Relaxed crystal structures

KZn2As2 (I4/mmm), relaxed in PBEsol:
{"group": "I4/mmm", "cell": {"a": 3.904, "c": 14.763}, "sites": [["K", "2a", 0, 0, 0], ["Zn", "4d", 0, 0.5, 0.25], ["As", "4e", 0, 0, 0.3584]]}

Zr2NiAs2 (P-6m2), relaxed in PBEsol:
{"group": "P-6m2", "cell": {"a": 3.884, "c": 6.727}, "sites": [["Zr", "2h", "1/3", "2/3", 0.2415], ["Ni", "1b", 0, 0, 0.5], ["As", "1a", 0, 0, 0], ["As", "1f", "2/3", "1/3", 0.5]]}
